Relaxed structures from a DFT study of COS adsorbed on bare Cu(111)

They can include metastable forms and reference structures, such as a clean host or a free molecule. Learned potentials proposed many of the starting structures, and made any amorphous part.

A slab (CCu64OS), relaxed in r2SCAN+rVV10 with the first 32 atoms held:
67
Lattice="10.07 0 0 -5.035 8.7209 0 0 0 23" pbc="T T F"
Cu 0 1.454 5
Cu 2.518 1.454 5
Cu 5.035 1.454 5
Cu 7.553 1.454 5
Cu -1.259 3.634 5
Cu 1.259 3.634 5
Cu 3.776 3.634 5
Cu 6.294 3.634 5
Cu -2.518 5.814 5
Cu 0 5.814 5
Cu 2.518 5.814 5
Cu 5.035 5.814 5
Cu -3.776 7.994 5
Cu -1.259 7.994 5
Cu 1.259 7.994 5
Cu 3.776 7.994 5
Cu 1.259 0.727 7.056
Cu 3.776 0.727 7.056
Cu 6.294 0.727 7.056
Cu 8.811 0.727 7.056
Cu 0 2.907 7.056
Cu 2.518 2.907 7.056
Cu 5.035 2.907 7.056
Cu 7.553 2.907 7.056
Cu -1.259 5.087 7.056
Cu 1.259 5.087 7.056
Cu 3.776 5.087 7.056
Cu 6.294 5.087 7.056
Cu -2.518 7.267 7.056
Cu 0 7.267 7.056
Cu 2.518 7.267 7.056
Cu 5.035 7.267 7.056
Cu 2.492 0.01 9.122
Cu 5.001 0.011 9.09
Cu 7.51 0.005 9.119
Cu 10.054 0.012 9.106
Cu 1.226 2.194 9.095
Cu 3.747 2.195 9.079
Cu 6.266 2.207 9.093
Cu 8.78 2.194 9.082
Cu -0.031 4.394 9.114
Cu 2.486 4.375 9.096
Cu 5 4.386 9.11
Cu 7.522 4.387 9.106
Cu -1.296 6.551 9.114
Cu 1.23 6.563 9.073
Cu 3.76 6.555 9.103
Cu 6.263 6.56 9.114
Cu -0.047 1.497 11.118
Cu 2.482 1.502 11.117
Cu 4.994 1.498 11.11
Cu 7.515 1.482 11.127
Cu -1.29 3.64 11.121
Cu 3.718 3.637 11.117
Cu 6.251 3.629 11.129
Cu 1.218 3.652 11.136
Cu 2.479 5.818 11.1
Cu 3.72 8.031 11.133
Cu -2.538 5.8 11.19
Cu -0.023 5.824 11.173
Cu 4.94 5.795 11.185
Cu -1.281 8.039 11.182
Cu 1.224 8.028 11.188
Cu -3.806 8.082 11.196
C 0.061 7.247 12.599
S 6.212 6.571 12.804
O -0.034 7.253 13.757

A slab (CCu64OS), relaxed in rev-vdW-DF2 with the first 32 atoms held:
67
Lattice="10.204 0 0 -5.102 8.8369 0 0 0 23.3059" pbc="T T F"
Cu 0 1.473 5.066
Cu 2.551 1.473 5.066
Cu 5.102 1.473 5.066
Cu 7.653 1.473 5.066
Cu -1.276 3.682 5.066
Cu 1.276 3.682 5.066
Cu 3.826 3.682 5.066
Cu 6.378 3.682 5.066
Cu -2.551 5.891 5.066
Cu 0 5.891 5.066
Cu 2.551 5.891 5.066
Cu 5.102 5.891 5.066
Cu -3.826 8.1 5.066
Cu -1.276 8.1 5.066
Cu 1.276 8.1 5.066
Cu 3.826 8.1 5.066
Cu 1.276 0.737 7.15
Cu 3.826 0.737 7.15
Cu 6.378 0.737 7.15
Cu 8.928 0.737 7.15
Cu 0 2.946 7.15
Cu 2.551 2.946 7.15
Cu 5.102 2.946 7.15
Cu 7.653 2.946 7.15
Cu -1.276 5.155 7.15
Cu 1.276 5.155 7.15
Cu 3.826 5.155 7.15
Cu 6.378 5.155 7.15
Cu -2.551 7.364 7.15
Cu 0 7.364 7.15
Cu 2.552 7.364 7.15
Cu 5.102 7.364 7.15
Cu 2.516 0.02 9.21
Cu 5.072 0.021 9.208
Cu 7.619 0.019 9.214
Cu 10.168 0.019 9.211
Cu 1.241 2.228 9.215
Cu 3.793 2.229 9.217
Cu 6.344 2.225 9.209
Cu 8.894 2.228 9.212
Cu -0.034 4.437 9.213
Cu 2.517 4.438 9.216
Cu 5.067 4.438 9.211
Cu 7.619 4.449 9.232
Cu -1.32 6.642 9.23
Cu 1.243 6.649 9.21
Cu 3.792 6.649 9.211
Cu 6.352 6.642 9.232
Cu -0.042 1.496 11.278
Cu 2.509 1.499 11.278
Cu 5.061 1.496 11.278
Cu 7.611 1.495 11.275
Cu -1.309 3.694 11.266
Cu 1.236 3.704 11.276
Cu 3.782 3.704 11.278
Cu 6.326 3.692 11.255
Cu -0.027 5.914 11.26
Cu 2.509 5.916 11.278
Cu 5.046 5.911 11.264
Cu -3.872 8.139 11.262
Cu -1.311 8.139 11.251
Cu 1.235 8.124 11.275
Cu 3.784 8.124 11.273
Cu -2.592 5.914 11.361
S -2.76 5.708 13.908
C -1.892 6.897 14.482
O -1.245 7.783 14.874

A slab (CCu64OS), relaxed in vdW-DF2 with the first 32 atoms held:
67
Lattice="10.6168 0 0 -5.3084 9.1944 0 0 0 24.2489" pbc="T T F"
Cu 0 1.533 5.271
Cu 2.655 1.533 5.271
Cu 5.308 1.533 5.271
Cu 7.963 1.533 5.271
Cu -1.327 3.831 5.271
Cu 1.327 3.831 5.271
Cu 3.981 3.831 5.271
Cu 6.636 3.831 5.271
Cu -2.655 6.13 5.271
Cu 0 6.13 5.271
Cu 2.655 6.13 5.271
Cu 5.308 6.13 5.271
Cu -3.981 8.428 5.271
Cu -1.327 8.428 5.271
Cu 1.327 8.428 5.271
Cu 3.981 8.428 5.271
Cu 1.327 0.766 7.439
Cu 3.981 0.766 7.439
Cu 6.636 0.766 7.439
Cu 9.289 0.766 7.439
Cu 0 3.065 7.439
Cu 2.655 3.065 7.439
Cu 5.308 3.065 7.439
Cu 7.963 3.065 7.439
Cu -1.327 5.363 7.439
Cu 1.327 5.363 7.439
Cu 3.981 5.363 7.439
Cu 6.636 5.363 7.439
Cu -2.655 7.662 7.439
Cu 0 7.662 7.439
Cu 2.655 7.662 7.439
Cu 5.308 7.662 7.439
Cu 2.631 0.013 9.587
Cu 5.287 0.013 9.586
Cu 7.94 0.013 9.589
Cu 10.593 0.013 9.587
Cu 1.304 2.311 9.588
Cu 3.958 2.311 9.589
Cu 6.613 2.31 9.587
Cu 9.267 2.31 9.586
Cu -0.022 4.609 9.585
Cu 2.631 4.61 9.589
Cu 5.285 4.609 9.587
Cu 7.939 4.611 9.59
Cu -1.352 6.908 9.59
Cu 1.306 6.91 9.586
Cu 3.958 6.91 9.586
Cu 6.613 6.908 9.59
Cu -0.023 1.545 11.744
Cu 2.631 1.545 11.743
Cu 5.286 1.544 11.743
Cu 7.94 1.545 11.742
Cu -1.347 3.84 11.732
Cu 1.305 3.843 11.743
Cu 3.958 3.843 11.744
Cu 6.611 3.841 11.738
Cu -2.679 6.142 11.749
Cu -0.017 6.141 11.729
Cu 2.633 6.143 11.743
Cu 5.282 6.142 11.736
Cu -4.005 8.444 11.739
Cu -1.349 8.443 11.736
Cu 1.305 8.441 11.743
Cu 3.959 8.441 11.743
S -2.822 6.069 15.215
O -0.085 5.934 15.325
C -1.252 5.991 15.291

A slab (CCu64OS), relaxed in rev-vdW-DF2 with the first 32 atoms held:
67
Lattice="10.204 0 0 -5.102 8.8369 0 0 0 23.3059" pbc="T T F"
Cu 0 1.473 5.066
Cu 2.551 1.473 5.066
Cu 5.102 1.473 5.066
Cu 7.653 1.473 5.066
Cu -1.276 3.682 5.066
Cu 1.276 3.682 5.066
Cu 3.826 3.682 5.066
Cu 6.378 3.682 5.066
Cu -2.551 5.891 5.066
Cu 0 5.891 5.066
Cu 2.551 5.891 5.066
Cu 5.102 5.891 5.066
Cu -3.826 8.1 5.066
Cu -1.276 8.1 5.066
Cu 1.276 8.1 5.066
Cu 3.826 8.1 5.066
Cu 1.276 0.737 7.15
Cu 3.826 0.737 7.15
Cu 6.378 0.737 7.15
Cu 8.928 0.737 7.15
Cu 0 2.946 7.15
Cu 2.551 2.946 7.15
Cu 5.102 2.946 7.15
Cu 7.653 2.946 7.15
Cu -1.276 5.155 7.15
Cu 1.276 5.155 7.15
Cu 3.826 5.155 7.15
Cu 6.378 5.155 7.15
Cu -2.551 7.364 7.15
Cu 0 7.364 7.15
Cu 2.552 7.364 7.15
Cu 5.102 7.364 7.15
Cu 2.528 0.007 9.241
Cu 5.071 0.009 9.207
Cu 7.612 0.004 9.235
Cu 10.192 0.009 9.225
Cu 1.245 2.223 9.213
Cu 3.8 2.223 9.197
Cu 6.353 2.235 9.21
Cu 8.9 2.222 9.199
Cu 2.521 4.432 9.213
Cu 5.07 4.445 9.229
Cu 7.625 4.444 9.224
Cu -0.028 4.452 9.233
Cu -1.31 6.637 9.232
Cu 1.248 6.649 9.192
Cu 3.814 6.641 9.221
Cu 6.35 6.646 9.235
Cu 2.516 5.893 11.244
Cu -0.043 1.514 11.265
Cu 2.52 1.52 11.263
Cu 5.064 1.517 11.255
Cu 7.62 1.5 11.274
Cu -1.302 3.685 11.269
Cu 1.238 3.7 11.286
Cu 3.772 3.684 11.263
Cu 6.338 3.673 11.274
Cu -2.564 5.871 11.335
Cu -0.02 5.898 11.321
Cu 5.006 5.868 11.336
Cu -1.293 8.146 11.326
Cu 1.247 8.136 11.334
Cu 3.771 8.137 11.275
Cu -3.852 8.192 11.346
C 0.06 7.347 12.746
S 6.305 6.654 12.952
O -0.026 7.352 13.914

A slab (CCu64OS), relaxed in vdW-DF2 with the first 32 atoms held:
67
Lattice="10.6168 0 0 -5.3084 9.1944 0 0 0 24.2489" pbc="T T F"
Cu 0 1.533 5.271
Cu 2.655 1.533 5.271
Cu 5.308 1.533 5.271
Cu 7.963 1.533 5.271
Cu -1.327 3.831 5.271
Cu 1.327 3.831 5.271
Cu 3.981 3.831 5.271
Cu 6.636 3.831 5.271
Cu -2.655 6.13 5.271
Cu 0 6.13 5.271
Cu 2.655 6.13 5.271
Cu 5.308 6.13 5.271
Cu -3.981 8.428 5.271
Cu -1.327 8.428 5.271
Cu 1.327 8.428 5.271
Cu 3.981 8.428 5.271
Cu 1.327 0.766 7.439
Cu 3.981 0.766 7.439
Cu 6.636 0.766 7.439
Cu 9.289 0.766 7.439
Cu 0 3.065 7.439
Cu 2.655 3.065 7.439
Cu 5.308 3.065 7.439
Cu 7.963 3.065 7.439
Cu -1.327 5.363 7.439
Cu 1.327 5.363 7.439
Cu 3.981 5.363 7.439
Cu 6.636 5.363 7.439
Cu -2.655 7.662 7.439
Cu 0 7.662 7.439
Cu 2.655 7.662 7.439
Cu 5.308 7.662 7.439
Cu 2.613 0.006 9.594
Cu 5.278 0.008 9.563
Cu 7.949 0.007 9.562
Cu 1.303 2.311 9.569
Cu 3.963 2.31 9.567
Cu 6.614 2.319 9.568
Cu 9.264 2.305 9.554
Cu -0.022 4.639 9.622
Cu 2.632 4.61 9.575
Cu 5.285 4.631 9.608
Cu 7.94 4.632 9.595
Cu 1.278 6.905 9.605
Cu 3.989 6.903 9.592
Cu 6.617 6.912 9.607
Cu 5.308 9.192 9.603
Cu -1.35 6.887 9.651
Cu 7.934 1.547 11.731
Cu -0.04 1.573 11.712
Cu 2.635 1.584 11.714
Cu 5.279 1.558 11.731
Cu -1.361 3.798 11.694
Cu 1.316 3.817 11.718
Cu 3.937 3.824 11.717
Cu 6.596 3.777 11.713
Cu 2.638 6.137 11.683
Cu -1.323 8.521 11.691
Cu 1.308 8.481 11.703
Cu 3.904 8.476 11.711
Cu -2.668 6.072 11.793
Cu -4.002 8.57 11.843
Cu 0.006 6.139 11.882
Cu 5.191 6.083 11.853
S 6.607 6.937 13.431
C -0.039 6.172 13.81
O -0.049 6.194 14.953
